Relaxed surfaces of ZrTi2O6 (P1)

Miller indices refer to the conventional cell with roughly a = 4.7 Å, b = 5.7 Å, c = 15.2 Å, alpha = 90.0°, beta = 89.1°, gamma = 89.9°. A slab's termination, or an adsorbate's site, needn't be the most stable one. Unless it was free, the lattice is the bulk crystal's, which may come from another functional.

A (010) slab (96 O, 32 Ti and 16 Zr atoms), relaxed in r2SCAN with the first 72 atoms held:
144
Lattice="9.4428 0 0 -0.313 14.9983 0 0 0 24.9541" pbc="T T F"
O 1.224 1.48 9.021
O 5.945 1.48 9.021
O 3.353 8.398 9.15
O 8.075 8.398 9.15
O 1.074 11.647 9.143
O 5.795 11.647 9.143
O 3.318 13.452 9.079
O 8.04 13.452 9.079
O 3.103 3.435 9.163
O 7.824 3.435 9.163
O 1.094 6.643 9.183
O 5.815 6.643 9.183
Ti 2.191 10.033 9.49
Ti 6.912 10.033 9.49
Ti 2.071 14.982 9.471
Ti 6.793 14.982 9.471
Ti 2.173 5.059 9.559
Ti 6.894 5.059 9.559
Zr 4.606 2.505 10.147
Zr 9.327 2.505 10.147
Ti -0.194 12.549 10.201
Ti 4.528 12.549 10.201
Ti 4.535 7.505 10.288
Ti 9.256 7.505 10.288
O 1.006 9.109 10.622
O 5.727 9.109 10.622
O 3.493 10.909 10.554
O 8.214 10.909 10.554
O 0.827 14.168 10.593
O 5.549 14.168 10.593
O 3.572 0.783 10.686
O 8.293 0.783 10.686
O 0.897 4.244 10.667
O 5.619 4.244 10.667
O 3.395 5.912 10.652
O 8.116 5.912 10.652
O 3.561 8.371 11.82
O 8.282 8.371 11.82
O 0.969 11.769 11.844
O 5.69 11.769 11.844
O 1.066 1.74 11.864
O 5.788 1.74 11.864
O 3.483 3.369 11.928
O 8.204 3.369 11.928
O 0.773 6.582 11.908
O 5.494 6.582 11.908
O 3.441 13.261 11.873
O 8.162 13.261 11.873
Ti 4.561 4.957 12.303
Ti 9.282 4.957 12.303
Zr -0.127 10.082 12.275
Zr 4.594 10.082 12.275
Zr 0.032 0.017 12.393
Zr 4.753 0.017 12.393
Zr 2.217 7.453 13.009
Zr 6.938 7.453 13.009
Ti 2.197 12.5 13.031
Ti 6.919 12.5 13.031
Ti 2.253 2.558 13.074
Ti 6.974 2.558 13.074
O 3.28 5.744 13.45
O 8.001 5.744 13.45
O 1.199 14.078 13.417
O 5.92 14.078 13.417
O 3.414 1.052 13.517
O 8.136 1.052 13.517
O 1.015 4.086 13.456
O 5.737 4.086 13.456
O 1.211 9.185 13.486
O 5.933 9.185 13.486
O 3.183 10.921 13.451
O 7.905 10.921 13.451
O 3.431 8.594 6.223
O 8.153 8.595 6.222
O 5.943 1.549 6.301
O 1.221 1.55 6.3
O 0.872 6.256 6.325
O 5.593 6.256 6.326
O 1.09 11.61 6.262
O 5.811 11.609 6.263
O 3.349 13.548 6.324
O 8.069 13.55 6.324
O 3.402 3.571 6.373
O 8.125 3.571 6.374
Zr -0.15 10.116 6.868
Zr 4.57 10.116 6.868
Zr 0.071 0.083 7.045
Zr 4.792 0.081 7.045
Ti 4.541 4.921 7.003
Ti 9.262 4.92 7.003
Zr 2.198 7.46 7.349
Zr 6.921 7.461 7.349
Ti 2.264 2.568 7.424
Ti 6.983 2.567 7.424
Ti 2.214 12.552 7.359
Ti 6.936 12.553 7.358
O 3.272 5.835 7.949
O 7.994 5.835 7.949
O 1.181 9.151 7.919
O 5.902 9.151 7.919
O 3.201 10.989 7.918
O 7.923 10.989 7.917
O 1.175 14.049 7.907
O 5.897 14.049 7.907
O 3.423 1.104 8.002
O 8.144 1.104 8.001
O 1.006 3.983 7.995
O 5.726 3.983 7.996
O 1.219 1.432 14.568
O 5.941 1.432 14.568
O 1.039 11.556 14.622
O 5.761 11.556 14.623
O 3.314 13.505 14.579
O 8.036 13.504 14.579
O 3.161 3.474 14.682
O 7.882 3.474 14.683
O 1.099 6.589 14.715
O 5.82 6.588 14.715
O 3.365 8.464 14.679
O 8.087 8.464 14.679
Ti 2.165 10.021 15.143
Ti 6.888 10.021 15.143
Ti 2.052 14.94 15.142
Ti 6.774 14.942 15.142
Ti 2.22 5.062 15.226
Ti 6.94 5.061 15.225
Zr 4.604 2.484 15.532
Zr 9.327 2.485 15.533
Ti -0.23 12.481 15.525
Ti 4.492 12.481 15.525
Ti -0.142 7.541 15.642
Ti 4.58 7.542 15.641
O 3.342 11.119 16.131
O 8.063 11.118 16.131
O 0.906 13.862 16.14
O 5.628 13.862 16.14
O 3.43 0.98 16.232
O 8.152 0.981 16.232
O 1.071 4.029 16.219
O 5.791 4.028 16.219
O 3.419 6.136 16.192
O 8.141 6.135 16.191
O 1.025 8.954 16.174
O 5.746 8.953 16.174

A (010) slab (96 O, 32 Ti and 16 Zr atoms), relaxed in r2SCAN with the first 48 atoms held:
144
Lattice="9.4428 0 0 -0.313 14.9983 0 0 0 24.9541" pbc="T T F"
O 3.431 8.594 6.223
O 8.153 8.595 6.222
O 5.943 1.549 6.301
O 1.221 1.55 6.3
O 0.872 6.256 6.326
O 5.593 6.256 6.326
O 1.09 11.61 6.262
O 5.811 11.609 6.263
O 3.349 13.548 6.324
O 8.069 13.55 6.324
O 3.402 3.571 6.373
O 8.125 3.571 6.374
Zr -0.15 10.116 6.868
Zr 4.57 10.116 6.868
Zr 0.071 0.083 7.045
Zr 4.792 0.081 7.045
Ti 4.541 4.921 7.003
Ti 9.262 4.92 7.003
Zr 2.198 7.46 7.349
Zr 6.921 7.461 7.349
Ti 2.264 2.568 7.424
Ti 6.983 2.567 7.424
Ti 2.214 12.552 7.359
Ti 6.936 12.553 7.358
O 3.272 5.835 7.949
O 7.994 5.835 7.949
O 1.181 9.151 7.919
O 5.902 9.151 7.919
O 3.201 10.989 7.918
O 7.923 10.989 7.918
O 1.175 14.049 7.907
O 5.897 14.049 7.907
O 3.423 1.104 8.002
O 8.144 1.104 8.001
O 1.006 3.983 7.995
O 5.726 3.983 7.996
O 1.224 1.48 9.021
O 5.945 1.48 9.021
O 3.353 8.398 9.15
O 8.075 8.398 9.15
O 1.074 11.647 9.143
O 5.795 11.647 9.143
O 3.318 13.452 9.079
O 8.04 13.452 9.079
O 3.103 3.435 9.163
O 7.824 3.435 9.163
O 1.094 6.643 9.183
O 5.815 6.643 9.183
Ti 2.195 10.056 9.524
Ti 6.916 10.056 9.524
Ti 2.073 14.978 9.518
Ti 6.794 14.978 9.518
Ti 2.177 5.062 9.606
Ti 6.899 5.062 9.607
Zr 4.612 2.517 10.124
Zr 9.333 2.517 10.123
Ti -0.193 12.543 10.184
Ti 4.529 12.543 10.184
Ti 4.543 7.529 10.269
Ti 9.265 7.529 10.269
O 1.02 9.119 10.629
O 5.741 9.12 10.629
O 3.483 10.901 10.578
O 8.204 10.901 10.578
O 0.832 14.169 10.613
O 5.554 14.169 10.613
O 3.57 0.797 10.71
O 8.292 0.797 10.709
O 0.898 4.245 10.69
O 5.62 4.245 10.69
O 3.373 5.94 10.696
O 8.094 5.94 10.696
O 3.59 8.4 11.823
O 8.311 8.4 11.823
O 0.961 11.753 11.803
O 5.682 11.753 11.803
O 3.435 13.285 11.84
O 8.156 13.285 11.84
O 1.076 1.728 11.863
O 5.797 1.728 11.863
O 3.468 3.39 11.909
O 8.19 3.39 11.909
O 0.774 6.567 11.9
O 5.496 6.567 11.9
Ti 4.563 4.951 12.338
Ti 9.284 4.951 12.338
Zr 0.019 0.033 12.44
Zr 4.74 0.032 12.44
Zr -0.107 10.091 12.362
Zr 4.614 10.091 12.362
Zr 2.25 7.411 12.938
Zr 6.971 7.411 12.938
Ti 2.261 2.562 13.043
Ti 6.983 2.562 13.043
Ti 2.194 12.509 12.958
Ti 6.915 12.509 12.958
O 1.162 14.031 13.422
O 5.883 14.031 13.422
O 0.995 4.028 13.476
O 5.717 4.027 13.476
O 3.324 5.766 13.482
O 8.046 5.766 13.482
O 1.225 9.099 13.494
O 5.946 9.098 13.494
O 3.207 10.994 13.486
O 7.928 10.994 13.486
O 3.479 1.161 13.574
O 8.201 1.161 13.574
O 1.218 1.354 14.549
O 5.939 1.354 14.549
O 3.295 13.523 14.531
O 8.016 13.522 14.531
O 8.094 8.462 14.65
O 0.991 11.463 14.553
O 5.712 11.463 14.553
O 3.13 3.48 14.676
O 7.852 3.48 14.676
O 1.093 6.548 14.69
O 5.815 6.548 14.689
O 3.373 8.462 14.65
Ti 2.121 9.952 15.146
Ti 6.843 9.952 15.146
Ti 2.158 5.015 15.247
Ti 6.88 5.015 15.248
Ti 1.998 14.866 15.173
Ti 6.719 14.865 15.173
Ti 4.43 12.396 15.444
Ti 9.151 12.396 15.445
Zr 4.542 2.387 15.469
Zr 9.263 2.386 15.469
Ti 4.547 7.477 15.608
Ti 9.268 7.477 15.609
O 3.301 11.097 16.126
O 8.022 11.097 16.126
O 0.868 13.76 16.117
O 5.589 13.76 16.117
O 3.391 0.92 16.245
O 8.112 0.92 16.245
O 1.011 3.965 16.193
O 5.734 3.965 16.193
O 3.39 6.125 16.197
O 8.112 6.125 16.198
O 1.009 8.908 16.171
O 5.73 8.907 16.171

A (010) slab (96 O, 32 Ti and 16 Zr atoms), relaxed in r2SCAN with the first 48 atoms held:
144
Lattice="9.4428 0 0 -0.313 14.9983 0 0 0 24.9541" pbc="T T F"
O 3.43 0.98 6.222
O 8.152 0.981 6.222
O 1.071 4.029 6.235
O 5.791 4.028 6.235
O 3.419 6.136 6.262
O 8.141 6.135 6.263
O 1.025 8.954 6.28
O 5.746 8.953 6.28
O 3.342 11.119 6.323
O 8.063 11.118 6.323
O 0.906 13.862 6.314
O 5.628 13.862 6.314
Ti -0.142 7.541 6.812
Ti 4.58 7.542 6.813
Zr 4.604 2.484 6.922
Zr 9.327 2.485 6.921
Ti -0.23 12.481 6.929
Ti 4.492 12.481 6.929
Ti 2.22 5.062 7.228
Ti 6.94 5.061 7.229
Ti 2.165 10.021 7.311
Ti 6.888 10.021 7.312
Ti 2.052 14.94 7.312
Ti 6.774 14.942 7.312
O 1.099 6.589 7.739
O 5.82 6.588 7.739
O 3.161 3.474 7.772
O 7.882 3.474 7.771
O 3.365 8.464 7.775
O 8.087 8.464 7.775
O 1.039 11.556 7.832
O 5.761 11.556 7.831
O 1.219 1.432 7.887
O 5.941 1.432 7.886
O 3.314 13.505 7.875
O 8.036 13.504 7.876
O 3.414 1.052 8.937
O 8.136 1.052 8.937
O 1.015 4.086 8.998
O 5.737 4.086 8.998
O 3.28 5.744 9.005
O 8.001 5.744 9.005
O 1.211 9.185 8.968
O 5.933 9.185 8.968
O 3.183 10.921 9.004
O 7.905 10.921 9.004
O 1.199 14.078 9.037
O 5.92 14.078 9.037
Ti 2.274 2.554 9.416
Ti 6.995 2.554 9.416
Zr 2.22 7.445 9.49
Zr 6.941 7.445 9.49
Ti 2.199 12.511 9.469
Ti 6.92 12.511 9.469
Zr 0.042 0.032 10.046
Zr 4.763 0.032 10.046
Ti 4.566 4.954 10.124
Ti 9.287 4.954 10.124
Zr -0.128 10.082 10.148
Zr 4.594 10.082 10.148
O 3.483 3.372 10.543
O 8.205 3.372 10.543
O 1.085 1.747 10.612
O 5.806 1.748 10.612
O 0.765 6.598 10.56
O 5.486 6.598 10.56
O 0.967 11.756 10.638
O 5.688 11.756 10.638
O 3.443 13.27 10.603
O 8.164 13.27 10.603
O 3.548 8.394 10.661
O 8.269 8.394 10.661
O 3.595 0.814 11.749
O 8.316 0.814 11.749
O 0.881 4.256 11.746
O 5.603 4.256 11.746
O 3.36 5.959 11.764
O 8.081 5.959 11.764
O 0.879 14.129 11.814
O 5.6 14.129 11.813
O 0.997 9.101 11.858
O 5.719 9.101 11.858
O 3.474 10.911 11.905
O 8.196 10.911 11.905
Ti 4.518 7.53 12.214
Ti 9.24 7.53 12.214
Ti -0.157 12.53 12.275
Ti 4.564 12.53 12.275
Zr 4.632 2.529 12.381
Zr 9.353 2.529 12.382
Ti 2.16 5.081 12.822
Ti 6.881 5.081 12.822
Ti 2.113 14.948 12.906
Ti 6.835 14.948 12.905
Ti 2.198 10.034 12.953
Ti 6.919 10.035 12.953
O 3.098 3.493 13.269
O 7.82 3.494 13.27
O 1.03 6.615 13.319
O 5.751 6.615 13.319
O 1.044 11.575 13.343
O 5.766 11.575 13.343
O 3.34 8.421 13.372
O 8.061 8.42 13.372
O 3.438 13.541 13.392
O 8.159 13.54 13.391
O 1.172 1.322 13.46
O 5.894 1.323 13.459
O 3.427 1.151 14.393
O 8.148 1.151 14.393
O 0.915 3.856 14.357
O 5.636 3.855 14.357
O 3.231 5.836 14.468
O 7.952 5.836 14.468
O 3.205 10.995 14.537
O 7.927 10.995 14.537
O 1.242 13.991 14.508
O 5.963 13.991 14.508
O 1.171 9.122 14.562
O 5.892 9.122 14.562
Ti 2.231 2.525 15.014
Ti 6.951 2.524 15.014
Zr 2.171 7.435 15.139
Zr 6.893 7.435 15.139
Ti 2.224 12.527 15.149
Ti 6.946 12.527 15.149
Zr 0.084 0.044 15.281
Zr 4.805 0.043 15.281
Ti 4.499 4.87 15.367
Ti 9.22 4.869 15.367
Zr -0.162 10.092 15.594
Zr 4.56 10.092 15.594
O 3.346 3.571 16.049
O 8.067 3.57 16.05
O 1.203 1.494 16.117
O 5.925 1.494 16.117
O 0.843 6.157 16.098
O 5.564 6.158 16.098
O 3.388 13.54 16.117
O 8.109 13.541 16.117
O 1.097 11.575 16.223
O 5.818 11.575 16.223
O 3.423 8.571 16.252
O 8.145 8.571 16.252

A (010) slab with H2O added as an adsorbate (2 H, 97 O, 32 Ti and 16 Zr atoms), relaxed in r2SCAN with the first 48 atoms held:
147
Lattice="9.4428 0 0 -0.313 14.9983 0 0 0 24.9541" pbc="T T F"
O 3.431 8.594 6.223
O 8.153 8.595 6.222
O 5.943 1.549 6.301
O 1.221 1.55 6.3
O 0.872 6.256 6.326
O 5.593 6.256 6.326
O 1.09 11.61 6.262
O 5.811 11.609 6.263
O 3.349 13.548 6.324
O 8.069 13.55 6.324
O 3.402 3.571 6.373
O 8.125 3.571 6.374
Zr -0.15 10.116 6.868
Zr 4.57 10.116 6.868
Zr 0.071 0.083 7.045
Zr 4.792 0.081 7.045
Ti 4.541 4.921 7.003
Ti 9.262 4.92 7.003
Zr 2.198 7.46 7.349
Zr 6.921 7.461 7.349
Ti 2.264 2.568 7.424
Ti 6.983 2.567 7.424
Ti 2.214 12.552 7.359
Ti 6.936 12.553 7.358
O 3.272 5.835 7.949
O 7.994 5.835 7.949
O 1.181 9.151 7.919
O 5.902 9.151 7.919
O 3.201 10.989 7.918
O 7.923 10.989 7.918
O 1.175 14.049 7.907
O 5.897 14.049 7.907
O 3.423 1.104 8.002
O 8.144 1.104 8.001
O 1.006 3.983 7.995
O 5.726 3.983 7.996
O 1.224 1.48 9.021
O 5.945 1.48 9.021
O 3.353 8.398 9.15
O 8.075 8.398 9.15
O 1.074 11.647 9.143
O 5.795 11.647 9.143
O 3.318 13.452 9.079
O 8.04 13.452 9.079
O 3.103 3.435 9.163
O 7.824 3.435 9.163
O 1.094 6.643 9.183
O 5.815 6.643 9.183
Ti 2.175 10.084 9.523
Ti 6.943 10.067 9.532
Ti 2.046 14.968 9.517
Ti 6.787 14.971 9.516
Ti 2.172 5.052 9.607
Ti 6.925 5.075 9.614
Zr 4.63 2.54 10.107
Zr 9.302 2.479 10.13
Ti 4.509 12.523 10.168
Ti -0.204 12.552 10.212
Ti 4.537 7.538 10.266
Ti -0.143 7.57 10.275
O 3.56 0.821 10.645
O 3.488 10.878 10.572
O 8.203 10.901 10.583
O 0.832 14.164 10.65
O 5.532 14.164 10.595
O 8.237 0.792 10.74
O 0.885 4.237 10.678
O 5.658 4.251 10.706
O 3.401 5.927 10.697
O 8.135 5.962 10.704
O 1.025 9.141 10.658
O 5.768 9.111 10.666
O 0.95 1.708 11.829
O 3.441 3.391 11.835
O 8.336 8.427 11.82
O 0.969 11.69 11.793
O 5.661 11.789 11.803
O 3.383 13.261 11.793
O 8.13 13.326 11.799
O 5.739 1.762 11.887
O 8.122 3.469 11.905
O 0.853 6.597 11.93
O 5.536 6.563 11.931
O 3.599 8.384 11.85
Zr 4.681 0.011 12.33
Ti 4.536 4.972 12.301
Ti 9.269 5.003 12.279
Zr 4.648 10.076 12.343
Zr 9.38 0.041 12.546
Zr -0.053 10.042 12.46
Ti 2.233 2.528 12.917
Ti 6.855 12.634 12.935
Zr 2.344 7.361 13.047
Zr 6.965 7.496 12.954
Ti 2.174 12.472 12.959
Ti 6.886 2.682 13.062
O 3.254 0.972 13.35
O 0.976 4.073 13.417
O 7.963 11.135 13.384
O 5.84 14.166 13.408
O 3.412 5.719 13.514
O 8.159 5.923 13.523
O 3.276 11.002 13.486
O 0.964 13.819 13.513
O 8.077 1.275 13.607
O 5.508 3.985 13.596
O 1.223 8.973 13.647
O 5.862 9.093 13.617
O 1.102 1.306 14.425
O 8.013 13.8 14.421
O 2.998 3.293 14.496
O 8.249 8.789 14.547
O 1.106 11.482 14.502
O 5.855 11.681 14.525
O 3.323 13.605 14.462
O 7.839 3.635 14.602
O 5.849 1.594 14.706
O 3.48 8.6 14.75
O 1.363 6.537 14.849
O 6.079 6.758 14.794
Ti 2.538 0.174 15.098
Ti 7.258 10.417 15.118
Ti 6.895 0.042 15.163
Ti 1.931 4.73 15.158
Ti 2.296 10.081 15.187
Ti 0.018 12.868 15.198
Zr 9.089 2.305 15.359
Ti 7.258 5.362 15.362
Ti 0.106 7.808 15.449
Ti 4.489 12.543 15.399
Zr 4.699 3.063 15.514
Ti 5.097 8.17 15.558
O 8.313 11.537 16.016
O 3.497 1.254 16.082
O 0.759 3.825 16.139
O 3.411 11.215 16.143
O 5.516 13.881 16.139
O 1.041 14.008 16.112
O 8.438 6.506 16.225
O 8.002 0.936 16.299
O 6.102 4.358 16.325
O 1.123 9.079 16.264
O 6.112 9.471 16.252
O 3.43 4.752 16.372
H 3.86 5.565 16.716
O 4.476 7.242 17.029
H 4.775 7.379 17.933

A (010) slab with H2O added as an adsorbate (2 H, 97 O, 32 Ti and 16 Zr atoms), relaxed in r2SCAN with the first 48 atoms held:
147
Lattice="9.4428 0 0 -0.313 14.9983 0 0 0 24.9541" pbc="T T F"
O 3.43 0.98 6.222
O 8.152 0.981 6.222
O 1.071 4.029 6.235
O 5.791 4.028 6.235
O 3.419 6.136 6.262
O 8.141 6.135 6.263
O 1.025 8.954 6.28
O 5.746 8.953 6.28
O 3.342 11.119 6.323
O 8.063 11.118 6.323
O 0.906 13.862 6.314
O 5.628 13.862 6.314
Ti -0.142 7.541 6.812
Ti 4.58 7.542 6.813
Zr 4.604 2.484 6.922
Zr 9.327 2.485 6.921
Ti -0.23 12.481 6.929
Ti 4.492 12.481 6.929
Ti 2.22 5.062 7.228
Ti 6.94 5.061 7.229
Ti 2.165 10.021 7.311
Ti 6.888 10.021 7.312
Ti 2.052 14.94 7.312
Ti 6.774 14.942 7.312
O 1.099 6.589 7.739
O 5.82 6.588 7.739
O 3.161 3.474 7.772
O 7.882 3.474 7.771
O 3.365 8.464 7.775
O 8.087 8.464 7.775
O 1.039 11.556 7.832
O 5.761 11.556 7.831
O 1.219 1.432 7.887
O 5.941 1.432 7.886
O 3.314 13.505 7.875
O 8.036 13.504 7.876
O 3.414 1.052 8.937
O 8.136 1.052 8.937
O 1.015 4.086 8.998
O 5.737 4.086 8.998
O 3.28 5.744 9.005
O 8.001 5.744 9.005
O 1.211 9.185 8.968
O 5.933 9.185 8.968
O 3.183 10.921 9.004
O 7.905 10.921 9.004
O 1.199 14.078 9.037
O 5.92 14.078 9.037
Ti 2.275 2.543 9.426
Ti 6.99 2.548 9.427
Zr 2.203 7.443 9.495
Zr 6.945 7.451 9.498
Ti 2.216 12.523 9.461
Ti 6.946 12.529 9.462
Zr 4.772 0.041 10.067
Zr 0.061 0.064 10.061
Ti 4.553 4.925 10.129
Ti 9.281 4.916 10.126
Zr -0.122 10.085 10.13
Zr 4.614 10.102 10.128
O 1.091 1.773 10.633
O 5.798 1.762 10.61
O 3.47 3.367 10.583
O 8.185 3.368 10.586
O 0.744 6.564 10.556
O 5.487 6.561 10.564
O 3.574 8.396 10.604
O 0.993 11.752 10.624
O 3.454 13.274 10.608
O 8.184 13.288 10.594
O 8.263 8.412 10.658
O 5.734 11.754 10.662
O 1.065 9.06 11.727
O 3.582 0.821 11.77
O 8.333 0.807 11.768
O 0.846 4.246 11.788
O 5.582 4.264 11.788
O 3.308 5.962 11.784
O 8.018 6.024 11.834
O 5.797 9.035 11.757
O 0.894 14.127 11.796
O 5.636 14.093 11.778
O 3.538 10.927 11.868
O 8.248 10.945 11.877
Ti 4.579 7.553 12.108
Ti -0.153 7.517 12.197
Ti -0.122 12.53 12.228
Ti 4.622 12.491 12.249
Zr 4.6 2.573 12.431
Zr 9.322 2.549 12.466
Ti 2.106 5.144 12.858
Ti 6.846 5.147 12.891
Ti 7.047 9.932 12.933
Ti 2.184 10.029 12.855
Ti 2.146 14.903 12.919
Ti 6.846 14.906 12.905
O 5.887 1.269 13.349
O 0.939 6.59 13.324
O 3.425 8.445 13.267
O 1.101 11.585 13.274
O 3.07 3.551 13.42
O 7.835 3.616 13.384
O 5.557 6.555 13.395
O 8.32 8.557 13.421
O 5.7 11.432 13.427
O 8.192 13.486 13.418
O 3.539 13.551 13.377
O 1.138 1.226 13.479
O 6.026 9.045 14.326
O 1.306 9.123 14.329
O 8.066 1.06 14.383
O 0.715 3.594 14.399
O 5.448 3.556 14.357
O 3.374 0.989 14.457
O 3.129 10.874 14.535
O 1.271 13.858 14.52
O 5.987 13.889 14.492
O 2.905 5.804 14.614
O 7.956 10.871 14.557
O 7.584 5.796 14.665
Ti 6.588 2.132 15.035
Ti 2.092 2.351 15.038
Zr 2.57 7.723 15.097
Ti 7.156 12.511 15.12
Ti 1.905 12.166 15.181
Zr 4.252 14.537 15.243
Zr -0.227 14.958 15.209
Ti 8.693 4.407 15.279
Ti 4.166 4.564 15.271
Zr 4.877 10.35 15.251
Zr 6.263 7.261 15.375
Zr 9.13 9.455 15.468
O 4.21 8.489 15.98
O 5.66 1.072 16.098
O 7.705 3.198 16.099
O 0.794 11.131 16.115
O 3.22 13.086 16.144
O 1.123 1.35 16.18
O 3.142 3.378 16.156
O 5.122 5.756 16.204
O 5.953 11.69 16.22
O 8.23 13.51 16.156
O 7.673 8.293 16.284
O 1.004 7.882 16.451
O 0.105 5.299 16.67
H 0.561 7.06 16.759
H 0.277 4.846 17.503

A (010) slab with H2O added as an adsorbate (2 H, 97 O, 32 Ti and 16 Zr atoms), relaxed in r2SCAN with the first 48 atoms held:
147
Lattice="9.4428 0 0 -0.313 14.9983 0 0 0 24.9541" pbc="T T F"
O 3.431 8.594 6.223
O 8.153 8.595 6.222
O 5.943 1.549 6.301
O 1.221 1.55 6.3
O 0.872 6.256 6.326
O 5.593 6.256 6.326
O 1.09 11.61 6.262
O 5.811 11.609 6.263
O 3.349 13.548 6.324
O 8.069 13.55 6.324
O 3.402 3.571 6.373
O 8.125 3.571 6.374
Zr -0.15 10.116 6.868
Zr 4.57 10.116 6.868
Zr 0.071 0.083 7.045
Zr 4.792 0.081 7.045
Ti 4.541 4.921 7.003
Ti 9.262 4.92 7.003
Zr 2.198 7.46 7.349
Zr 6.921 7.461 7.349
Ti 2.264 2.568 7.424
Ti 6.983 2.567 7.424
Ti 2.214 12.552 7.359
Ti 6.936 12.553 7.358
O 3.272 5.835 7.949
O 7.994 5.835 7.949
O 1.181 9.151 7.919
O 5.902 9.151 7.919
O 3.201 10.989 7.918
O 7.923 10.989 7.918
O 1.175 14.049 7.907
O 5.897 14.049 7.907
O 3.423 1.104 8.002
O 8.144 1.104 8.001
O 1.006 3.983 7.995
O 5.726 3.983 7.996
O 1.224 1.48 9.021
O 5.945 1.48 9.021
O 3.353 8.398 9.15
O 8.075 8.398 9.15
O 1.074 11.647 9.143
O 5.795 11.647 9.143
O 3.318 13.452 9.079
O 8.04 13.452 9.079
O 3.103 3.435 9.163
O 7.824 3.435 9.163
O 1.094 6.643 9.183
O 5.815 6.643 9.183
Ti 2.193 10.063 9.528
Ti 6.925 10.067 9.528
Ti 2.066 14.97 9.517
Ti 6.798 14.972 9.52
Ti 2.176 5.066 9.606
Ti 6.908 5.068 9.606
Zr 4.612 2.515 10.104
Zr 9.333 2.509 10.116
Ti -0.192 12.541 10.199
Ti 4.525 12.537 10.189
Ti 4.549 7.541 10.266
Ti 9.27 7.544 10.271
O 1.021 9.119 10.626
O 5.747 9.116 10.623
O 3.485 10.894 10.593
O 8.202 10.901 10.602
O 0.831 14.164 10.621
O 5.553 14.162 10.61
O 3.573 0.794 10.683
O 8.288 0.798 10.715
O 0.897 4.245 10.683
O 5.619 4.245 10.672
O 3.353 5.948 10.72
O 8.076 5.959 10.718
O 1.064 1.742 11.845
O 5.783 1.74 11.849
O 3.6 8.401 11.825
O 8.331 8.411 11.825
O 0.977 11.711 11.784
O 5.694 11.739 11.804
O 3.42 13.281 11.838
O 3.493 3.353 11.922
O 8.202 3.383 11.914
O 0.781 6.551 11.892
O 5.491 6.567 11.891
O 8.145 13.308 11.853
Ti 4.593 4.932 12.32
Ti 9.325 4.928 12.346
Zr 4.723 0.052 12.412
Zr -0.067 10.078 12.407
Zr 4.647 10.076 12.368
Zr 0.021 0.078 12.466
Zr 2.304 7.323 12.915
Zr 7.008 7.366 12.907
Ti 2.301 2.509 13.042
Ti 6.973 2.57 13.022
Ti 2.199 12.482 12.956
Ti 6.922 12.517 12.959
O 5.794 4.084 13.437
O 1.046 13.897 13.419
O 5.797 13.981 13.427
O 3.319 1.001 13.483
O 1.059 4.024 13.472
O 3.359 5.688 13.494
O 8.099 5.755 13.496
O 1.273 9.014 13.472
O 5.991 9.067 13.467
O 8.017 11.071 13.547
O 8.09 1.114 13.579
O 3.308 11.031 13.554
O 1.067 1.217 14.476
O 5.774 1.308 14.536
O 1.001 11.315 14.503
O 3.385 8.375 14.647
O 8.107 8.42 14.623
O 5.738 11.374 14.562
O 3.172 13.434 14.552
O 7.887 13.483 14.568
O 3.169 3.346 14.731
O 7.857 3.432 14.665
O 1.124 6.464 14.673
O 5.828 6.517 14.67
Ti 2.086 9.826 15.145
Ti 2.133 4.877 15.221
Ti 6.866 4.967 15.221
Ti 6.81 9.847 15.16
Ti 1.857 14.724 15.16
Ti 6.568 14.757 15.151
Ti 4.317 12.215 15.343
Ti 9.055 12.227 15.316
Zr 9.18 2.26 15.48
Ti 4.522 7.356 15.612
Ti 9.261 7.37 15.56
Zr 4.53 2.259 15.694
O 8.016 10.988 16.146
O 0.727 13.595 16.069
O 5.444 13.687 16.079
O 3.189 0.801 16.236
O 0.977 3.836 16.166
O 5.747 3.963 16.186
O 3.38 6.009 16.186
O 8.12 6.075 16.195
O 0.999 8.805 16.168
O 5.715 8.817 16.173
O 3.278 10.976 16.151
O 7.93 0.894 16.294
H 6.536 1.291 17.37
O 5.568 1.388 17.543
H 5.236 0.491 17.692
